Relaxed structures: amorphous Zr77Al16Co7

A learned potential made each cell by melting and quenching, and DFT then relaxed it at 0 K.

A cell of the glass, with its volume free (Al15Co7Zr75), relaxed in r2SCAN:
97
Lattice="12.7026 0 0 0 12.7026 0 0 0 12.7026" pbc="T T T"
Zr 6.317 11.3 0.002
Al 9.584 3.187 0.14
Zr 5.769 6.149 0.086
Zr 7.287 1.543 0.288
Zr 1.672 1.685 0.278
Zr 2.911 7.17 0.403
Zr 7.985 8.914 0.407
Zr 8.975 5.878 0.806
Zr 10.856 10.423 0.764
Zr 3.135 10.729 0.77
Zr 11.294 0.929 0.852
Al 1.655 4.595 0.886
Zr 11.989 6.711 0.925
Zr 4.345 2.898 1.391
Zr 5.25 8.667 1.781
Zr 11.809 3.902 1.856
Zr 0.987 8.956 2.04
Al 0.486 11.762 1.967
Zr 8.798 12.475 2.052
Zr 6.969 4.082 2.217
Zr 5.69 0.188 2.358
Al 9.904 8.271 2.457
Zr 2.87 0.462 2.796
Zr 4.186 5.509 2.801
Zr 9.63 2.628 3.02
Zr 7.617 10.228 3.11
Zr 0.967 5.963 3.346
Zr 7.236 6.98 3.33
Zr 1.832 3.171 3.409
Co 7.155 1.97 3.677
Al 4.247 10.644 3.69
Zr 10.133 5.727 3.767
Zr 10.79 11.007 3.766
Zr 12.578 0.957 4
Zr 3.177 7.991 4.185
Zr 4.814 2.755 4.496
Zr 12.026 8.089 4.459
Zr 1.262 10.922 4.611
Co 5.498 5.978 4.94
Al 9.211 8.406 5.143
Zr 8.836 0.878 5.184
Zr 11.537 3.638 5.241
Zr 7.765 4.111 5.244
Zr 5.716 12.481 5.286
Al 3.067 4.924 5.423
Zr 6.154 9.114 5.423
Al 2.903 0.468 5.618
Al 8.535 10.871 5.798
Zr 0.564 5.892 6.519
Zr 1.347 2.641 6.572
Zr 11.327 10.237 6.602
Zr 11.472 0.83 6.726
Zr 7.252 6.737 6.706
Zr 1.403 8.748 6.66
Zr 3.799 10.41 6.815
Co 3.916 2.459 6.909
Al 5.334 4.479 6.944
Zr 10.015 6.008 7
Zr 4.079 7.111 6.985
Al 9.562 2.869 7.21
Zr 6.796 1.941 7.3
Zr 1.141 11.895 7.699
Zr 6.614 11.402 7.806
Zr 9.001 9.039 8.052
Zr 4.203 0.435 8.236
Zr 2.743 4.678 8.409
Zr 9.319 12.482 8.359
Al 7.775 4.473 8.514
Al 5.971 8.733 8.54
Zr 12.117 3.973 8.553
Co 1.512 7.016 8.752
Zr 11.849 7.666 8.771
Co 1.02 9.721 8.961
Al 3.217 8.726 9.169
Al 4.936 2.966 9.335
Zr 5.347 5.997 9.586
Zr 11.982 0.859 9.662
Zr 1.974 2.001 9.725
Zr 11.426 10.54 9.704
Co 5.226 10.952 9.873
Zr 6.832 0.665 10.13
Zr 9.408 2.524 10.073
Zr 8.013 6.891 10.169
Zr 2.796 11.43 10.273
Zr 7.905 10.07 10.397
Co 3.235 6.676 10.552
Zr 10.482 5.388 10.925
Zr 0.873 5.786 10.856
Zr 6.959 3.922 11.4
Zr 1.117 8.84 11.391
Zr 4.987 8.904 11.408
Zr 12.249 3.129 11.546
Zr 3.552 4.232 11.479
Zr 10.454 8.299 11.485
Zr 9.55 12.436 11.45
Zr 4.358 0.86 11.91
Zr 0.435 11.791 11.869

A cell of the glass, with its volume free (Al17Co7Zr79), relaxed in r2SCAN:
103
Lattice="12.954 0 0 0 12.954 0 0 0 12.954" pbc="T T T"
Zr 3.946 0.298 0.014
Zr 6.577 7.668 0.295
Al 8.925 5.846 0.378
Zr 10.367 8.3 0.446
Al 7.85 2.479 0.602
Zr 10.489 3.427 0.617
Zr 8.306 10.508 0.553
Co 2.541 2.659 0.789
Al 6.764 0.074 0.865
Co 12.216 0.882 1.013
Zr 5.184 10.437 1.012
Zr 0.901 5.714 1.282
Zr 5.114 2.784 1.351
Zr 9.849 0.217 1.454
Al 1.618 0.556 1.531
Zr 2.988 8.06 1.923
Zr 0.011 11.294 1.96
Zr 5.163 5.796 2.178
Zr 10.978 6.004 2.473
Zr 0.044 2.773 2.609
Al 2.769 4.06 2.732
Zr 7.902 4.518 2.715
Zr 8.403 7.797 2.759
Zr 10.548 10.019 3.035
Zr 2.829 11.307 3.086
Zr 4.98 0.292 3.152
Co 2.998 1.636 3.176
Zr 0.294 8.155 3.23
Zr 5.57 8.657 3.376
Zr 7.737 11.218 3.353
Zr 7.822 1.496 3.517
Zr 10.796 0.104 4.018
Zr 10.381 3.287 3.97
Zr 0.805 0.452 4.381
Zr 5.022 3.225 4.417
Zr 0.306 5.232 4.387
Zr 3.37 6.088 4.673
Al 2.96 8.967 4.662
Al 6.508 6.287 4.837
Zr 0.303 10.521 5.005
Al 2.188 3.031 5.154
Zr 9.5 5.824 5.225
Zr 5.371 10.979 5.261
Zr 8.022 8.905 5.482
Co 10.238 10.354 5.524
Zr 11.365 7.912 5.588
Zr 3.34 0.285 5.821
Al 6.161 0.957 5.848
Zr 7.433 3.699 5.88
Al 9.501 1.627 6.159
Zr 1.332 7.486 6.413
Zr 8.271 11.944 6.363
Zr 12.458 2.439 6.461
Zr 4.824 8.157 6.731
Zr 11.255 12.22 6.781
Al 12.032 5.27 6.891
Zr 2.782 10.236 7.195
Co 2.022 1.847 7.308
Zr 4.952 5.516 7.281
Zr 1.812 4.626 7.651
Zr 7.777 6.826 7.677
Al 12.735 9.702 7.687
Zr 4.447 2.53 7.783
Zr 9.589 4.061 7.855
Zr 9.833 9.312 7.927
Zr 1.01 12.397 7.856
Co 10.329 6.704 8.009
Zr 5.379 12.283 8.006
Zr 7.598 1.404 8.439
Zr 6.763 9.752 8.416
Zr 10.564 1.333 8.881
Zr 12.717 7.075 8.986
Al 2.891 7.383 8.953
Zr 6.749 4.253 9.172
Zr 0.662 2.025 9.407
Zr 8.9 11.7 9.474
Zr 3.327 0.137 9.682
Al 11.855 11.671 9.665
Zr 11.76 4.191 9.798
Al 4.073 4.954 9.9
Zr 5.805 7.161 9.993
Zr 4.044 10.033 9.961
Zr 1.178 9.722 10.171
Zr 9.216 6.158 10.401
Zr 11.125 8.81 10.555
Al 8.997 3.201 10.769
Zr 1.43 5.497 10.918
Zr 8.199 9.064 10.924
Zr 6.012 1.789 11.102
Zr 3.106 2.635 11.064
Zr 6.188 11.717 11.141
Zr 11.362 1.178 11.641
Co 5.722 9.232 11.619
Zr 1.002 12.845 11.641
Zr 8.703 0.457 11.708
Zr 3.416 7.824 11.945
Zr 6.582 4.705 12.167
Al 11.681 5.964 12.17
Zr 11.306 11.093 12.411
Zr 0.505 3.055 12.519
Zr 3.531 4.955 12.812
Zr 2.552 10.622 12.807
Zr 0.382 8.46 12.934

A cell of the glass, with its volume free (Al15Co7Zr75), relaxed in r2SCAN:
97
Lattice="12.7155 0 0 0 12.7155 0 0 0 12.7155" pbc="T T T"
Zr 4.617 4.203 0.12
Co 11.711 6.478 0.096
Zr 5.202 11.36 0.138
Zr 2.02 12.464 0.418
Zr 1.394 7.306 0.627
Zr 8.686 12.24 0.593
Zr 9.646 2.669 0.79
Co 9.592 9.879 0.836
Zr 1.178 2.767 1.169
Zr 9.598 5.879 1.237
Zr 6.638 1.287 1.466
Zr 7.515 8.396 1.494
Zr 11.329 8.322 1.925
Zr 7.286 4.102 2.005
Al 1.275 10 2.044
Zr 11.379 11.614 1.954
Zr 4.047 8.879 2.055
Zr 3.767 1.891 2.191
Al 5.53 6.389 2.208
Zr 12.398 5.092 2.419
Zr 2.857 5.184 2.36
Zr 6.936 11.207 2.734
Zr 3.865 11.741 2.733
Zr 11.675 1.995 3.15
Zr 8.845 1.078 3.529
Zr 1.138 12.679 3.456
Al 9.731 4.149 3.596
Zr 9.294 9.637 3.749
Zr 1.072 7.436 3.765
Al 1.756 3.03 3.981
Zr 5.18 4.005 4.072
Zr 7.81 6.251 4.223
Zr 6.164 8.665 4.238
Al 12.367 9.852 4.247
Al 5.988 1.044 4.261
Zr 3.774 6.83 4.613
Zr 10.994 6.983 4.78
Zr 2.741 9.934 4.764
Zr 11.188 12.346 4.999
Zr 3.275 0.699 5.251
Co 11.23 3.573 5.377
Zr 5.4 11.195 5.54
Zr 7.649 3.417 5.665
Zr 0.482 5.101 5.792
Zr 8.351 11.71 5.982
Co 9.475 5.266 6.101
Zr 0.335 1.931 6.258
Al 10.634 9.681 6.445
Al 1.078 11.682 6.369
Zr 3.432 3.531 6.467
Zr 9.867 1.777 6.582
Zr 7.847 8.429 6.597
Zr 5.581 5.914 6.705
Zr 0.774 8.498 6.686
Zr 5.872 0.99 7.229
Al 2.721 6.317 7.216
Co 3.696 11.331 7.181
Zr 4.402 8.671 7.273
Co 5.936 3.527 7.505
Zr 10.397 7.149 7.94
Co 0.207 6.428 8.047
Zr 11.448 12.212 8.022
Zr 2.422 1.034 8.146
Zr 11.002 4.206 8.13
Zr 7.942 5.29 8.253
Zr 6.374 10.762 8.376
Al 8.674 0.002 8.584
Al 7.802 2.516 8.818
Zr 1.549 4.312 8.821
Zr 2.163 10.443 8.8
Zr 9.086 9.799 8.918
Al 12.527 2.013 9.156
Zr 12.108 9.432 9.294
Zr 6.827 7.785 9.437
Zr 4.654 2.681 9.572
Zr 4.662 5.563 9.782
Zr 2.317 7.58 9.763
Al 4.592 9.361 10.134
Zr 4.052 12.325 10.056
Zr 10.006 1.775 10.448
Zr 12.262 6.563 10.407
Zr 0.421 12.273 10.499
Zr 7.013 0.278 10.793
Zr 9.499 4.911 10.871
Zr 10.201 11.483 11.036
Zr 2.033 2.059 11.159
Zr 7.235 9.87 11.481
Zr 7.082 3.227 11.637
Zr 2.051 5.029 11.644
Zr 9.794 8.149 11.607
Zr 12.011 3.85 11.727
Al 4.649 1.407 12.148
Zr 7.102 6.215 12.122
Zr 2.651 9.813 12.053
Zr 12.449 9.695 12.225
Zr 4.529 7.429 12.265
Al 11.886 0.957 12.648

A cell of the glass, with its volume free (Al17Co7Zr79), relaxed in r2SCAN:
103
Lattice="12.9736 0 0 0 12.9736 0 0 0 12.9736" pbc="T T T"
Zr 2.166 4.002 0.043
Zr 10.805 4.301 0.125
Zr 9.443 11.053 0.084
Zr 6.49 2.506 0.188
Zr 12.441 12.081 0.197
Zr 2.449 12.157 0.554
Co 1.217 1.546 0.74
Zr 6.764 10.268 0.836
Zr 0.1 6.517 1.02
Al 11.601 9.412 0.978
Zr 5.736 7.245 1.108
Zr 3.791 1.728 1.447
Zr 10.996 1.337 1.526
Zr 7.971 0.16 1.555
Al 4.813 4.461 1.63
Al 0.007 3.496 1.849
Zr 8.961 8.024 1.757
Zr 2.795 6.743 1.907
Al 8.724 3.078 2.052
Zr 1.317 9.622 2.07
Zr 5.282 12.325 2.57
Zr 10.612 5.465 2.794
Zr 4.4 9.335 2.843
Zr 7.281 5.558 3.034
Zr 0.762 0.682 3.097
Co 2.663 11.6 3.116
Zr 11.035 11.698 3.059
Zr 2.556 3.493 3.397
Co 6.982 8.057 3.409
Zr 6.063 2.42 3.534
Zr 11.75 8.213 3.598
Zr 8.074 10.502 3.641
Zr 4.407 6.074 4.048
Zr 0.56 5.582 4.111
Zr 11.593 2.82 4.217
Zr 8.883 0.844 4.254
Zr 3.525 0.795 4.572
Zr 2.21 8.134 4.689
Zr 0.596 10.798 4.788
Zr 8.734 3.759 4.907
Zr 8.936 7.584 5.157
Al 3.651 10.858 5.252
Al 10.566 10.13 5.449
Zr 5.65 8.63 5.473
Zr 6.232 12.278 5.512
Al 12.067 0.265 5.605
Al 4.403 3.463 5.659
Zr 10.97 5.458 5.814
Zr 6.541 5.61 6.033
Zr 1.32 2.482 6.078
Zr 12.619 7.952 6.464
Al 7.921 10.045 6.539
Zr 2.498 5.404 6.56
Zr 6.977 2.122 6.692
Zr 9.248 12.52 6.816
Zr 10.391 2.469 6.979
Zr 1.788 12.48 7.035
Zr 2.17 9.504 7.336
Zr 4.079 1.304 7.622
Zr 5.134 10.359 7.839
Zr 12.768 4.288 7.919
Zr 8.62 4.777 7.933
Zr 4.467 7.31 7.887
Zr 11.877 11.351 7.852
Zr 10.135 8.932 8.076
Zr 7.4 7.88 8.297
Zr 5.205 4.131 8.417
Zr 12.718 1.323 8.463
Al 6.444 12.737 8.477
Zr 1.437 6.696 8.997
Zr 11.312 6.534 9.073
Zr 8.539 1.568 9.232
Al 0.091 9.165 9.194
Co 2.127 1.02 9.31
Zr 8.496 10.943 9.42
Co 6.558 5.845 9.542
Zr 2.335 3.553 9.647
Co 3.766 5.986 9.797
Zr 3.083 9.117 10.017
Zr 10.556 3.714 10.074
Zr 3.624 12.105 10.059
Al 8.83 6.138 10.34
Zr 0.656 12.048 10.271
Zr 5.329 1.665 10.38
Al 7.437 3.783 10.567
Zr 10.695 12.96 10.576
Zr 5.989 10.623 10.685
Co 0.11 7.533 11.03
Zr 5.63 7.552 11.039
Zr 11.191 10.039 10.972
Al 0.026 5.082 11.134
Zr 8.36 8.633 11.51
Al 7.618 12.874 11.538
Zr 4.88 4.573 11.636
Al 2.675 1.451 11.658
Zr 12.788 2.155 11.705
Zr 2.543 6.822 11.935
Zr 9.229 2.091 12.205
Zr 10.838 7.158 12.175
Zr 0.957 9.571 12.174
Al 5.183 12.716 12.656
Zr 7.828 5.504 12.891
Zr 4.04 9.645 12.874

A cell of the glass, with its volume free (Al15Co7Zr75), relaxed in r2SCAN:
97
Lattice="12.7116 0 0 0 12.7116 0 0 0 12.7116" pbc="T T T"
Zr 3.389 7.19 0.159
Zr 1.418 9.656 0.15
Co 11.721 8.885 0.281
Zr 5.999 0.047 0.416
Zr 7.096 7.694 0.476
Al 5.265 5.067 0.782
Zr 12.184 4.205 0.924
Al 4.124 2.368 1.014
Zr 9.381 2.945 1.044
Zr 2.955 12.203 1.077
Zr 4.875 9.766 1.216
Zr 9.37 9.639 1.325
Co 7.253 10.868 1.436
Zr 12.455 11.917 1.416
Zr 10.513 6.688 1.456
Al 0.664 6.945 1.458
Zr 9.148 0.023 1.615
Zr 2.595 4.788 1.967
Zr 7.784 5.273 2.1
Al 11.454 1.754 2.616
Zr 6.984 2.208 2.643
Zr 1.597 1.682 2.768
Zr 12.059 9.213 2.777
Zr 5.046 6.868 2.929
Zr 2.548 8.532 2.882
Co 1.457 11.239 3.036
Zr 5.074 4.002 3.544
Zr 6.924 9.17 3.477
Zr 4.239 1.07 3.67
Zr 6.525 12.037 3.676
Al 0.605 4.194 3.762
Al 3.779 10.995 3.788
Zr 10.488 4.369 3.909
Zr 9.291 7.513 3.894
Zr 9.394 10.968 4.22
Zr 12.601 6.82 4.307
Zr 12.113 12.099 4.367
Zr 9.305 1.29 4.713
Zr 7.864 4.043 5.054
Al 12.473 2.176 5.204
Zr 1.511 9.564 5.227
Zr 2.691 3.072 5.426
Zr 4.676 8.837 5.413
Zr 2.941 6.332 5.535
Zr 6.76 6.746 5.588
Zr 1.915 0.005 5.707
Al 11.224 9.19 5.701
Zr 6.098 1.774 5.954
Al 5.214 4.471 6.435
Zr 10.1 6.403 6.421
Zr 8.184 9.194 6.452
Zr 4.662 11.786 6.456
Al 7.584 12.033 6.478
Zr 0.145 4.75 6.64
Co 9.939 11.261 6.739
Al 11.115 0.589 6.828
Zr 10.359 3.385 7.035
Zr 0.013 11.07 7.543
Zr 0.442 7.492 7.595
Al 3.714 1.599 7.763
Zr 2.871 9.349 7.811
Zr 8.624 1.491 8.101
Zr 0.732 1.877 8.099
Zr 2.91 4.556 8.117
Zr 7.818 4.885 8.115
Zr 5.095 6.75 8.211
Zr 5.696 9.83 8.499
Zr 10.588 9.03 8.607
Al 2.606 12.185 8.721
Zr 8.778 11.135 9.018
Zr 6.185 0.034 9.147
Zr 5.787 3.039 9.138
Zr 10.651 5.971 9.121
Zr 7.802 7.82 9.224
Zr 11.272 0.206 9.63
Co 2.455 2.463 9.83
Zr 0.763 4.553 9.967
Zr 2.625 7.262 10.01
Zr 0.495 9.453 10.047
Co 8.34 3.267 10.147
Zr 10.903 3.139 10.413
Zr 6.339 5.669 10.834
Al 5.312 8.284 10.932
Zr 3.73 10.592 10.927
Zr 4.005 1.029 10.999
Zr 8.63 0.845 11.164
Zr 3.589 4.353 11.227
Zr 1.17 12.31 11.217
Zr 9.606 8.244 11.396
Zr 12.308 6.844 11.545
Zr 7.203 10.43 11.54
Zr 10.979 10.892 11.662
Zr 9.212 5.236 11.78
Zr 6.688 3 12.159
Zr 1.395 2.364 12.316
Co 1.486 5.309 12.39
Al 11.341 1.209 12.456

A cell of the glass, with its volume free (Al17Co7Zr79), relaxed in r2SCAN:
103
Lattice="12.9528 0 0 0 12.9528 0 0 0 12.9528" pbc="T T T"
Zr 0.161 0.572 0.443
Zr 5.938 3.411 0.39
Al 5.472 11.445 0.412
Al 9.55 6.988 0.58
Co 0.637 5.322 0.7
Zr 2.738 2.883 0.781
Al 12.353 7.507 0.964
Zr 7.79 0.747 1.063
Al 6.943 6.272 1.068
Zr 8.317 10.855 1.208
Zr 2.207 8.104 1.381
Zr 4.107 5.704 1.519
Zr 8.906 4.056 1.562
Al 4.682 0.757 1.7
Zr 5.53 8.811 1.757
Zr 10.942 12.118 1.759
Zr 12.683 3.021 1.894
Co 7.972 8.428 1.888
Zr 0.351 10.507 1.982
Zr 3.364 10.799 2.348
Zr 10.382 8.952 2.579
Zr 1.923 0.492 2.843
Al 10.08 1.794 2.812
Zr 1.574 5.502 2.936
Zr 11.334 5.55 3.01
Al 6.471 4.552 3.075
Al 8.594 6.567 3.347
Zr 6.361 11.827 3.337
Zr 7.061 1.915 3.384
Zr 4.109 2.993 3.523
Al 12.876 8.044 3.701
Zr 5.645 7.013 3.954
Zr 8.995 12.331 4.02
Zr 12.266 0.377 4.302
Zr 2.638 8.248 4.465
Zr 1.317 2.927 4.623
Al 11.546 3.184 4.608
Zr 7.982 9.254 4.611
Al 4.964 9.819 4.612
Al 1.473 10.989 4.646
Zr 8.771 3.97 4.717
Zr 11.402 10.484 4.741
Zr 4.165 12.875 4.887
Zr 3.393 5.352 5.357
Zr 10.599 7.419 5.406
Zr 0.366 5.827 5.701
Zr 5.892 3.998 6.049
Zr 6.905 1.076 6.185
Zr 10.029 1.366 6.242
Zr 7.794 6.344 6.279
Zr 1.703 0.272 6.423
Zr 5.22 7.84 6.702
Zr 6.43 11.06 6.722
Zr 10.761 4.605 6.801
Zr 0.255 9.143 6.803
Zr 9.445 11.423 6.903
Zr 3.194 2.831 7.04
Zr 3.283 10.312 7.044
Al 2.43 7.34 7.197
Zr 12.781 2.395 7.516
Zr 9.24 8.583 7.669
Zr 4.439 0.129 7.816
Zr 12.364 12.209 7.812
Zr 8.299 3.297 8.217
Al 11.77 6.927 8.214
Co 9.414 5.933 8.381
Zr 4.357 5.385 8.467
Zr 1.156 5.11 8.807
Zr 7.43 0.061 8.875
Zr 5.595 2.525 9.02
Zr 6.586 9.048 9.111
Co 0.967 7.971 9.172
Zr 7.111 6.061 9.259
Zr 10.358 0.992 9.367
Zr 1.749 10.795 9.416
Zr 1.986 1.031 9.455
Zr 3.618 8.221 9.546
Zr 11.787 9.611 9.462
Zr 11.028 4.211 9.828
Zr 9.087 10.703 9.947
Zr 4.901 11.224 10.081
Co 12.461 1.806 10.16
Zr 9.637 7.572 10.432
Zr 3.525 3.613 10.841
Co 6.278 4.007 10.817
Zr 12.567 6.81 11.029
Zr 12.536 12.199 11.013
Zr 7.96 1.923 11.239
Zr 4.885 0.989 11.621
Zr 0.497 3.629 11.634
Zr 5.266 6.265 11.623
Al 7.227 12.006 11.628
Zr 8.522 4.968 11.66
Co 1.961 1.457 11.824
Zr 2.309 6.209 11.774
Zr 0.896 9.455 11.929
Zr 7.265 8.767 12.121
Al 9.78 12.547 12.098
Zr 4.053 9.211 12.203
Zr 10.711 2.223 12.481
Zr 10.677 9.621 12.549
Zr 2.63 12.087 12.477
Al 11.228 4.998 12.948
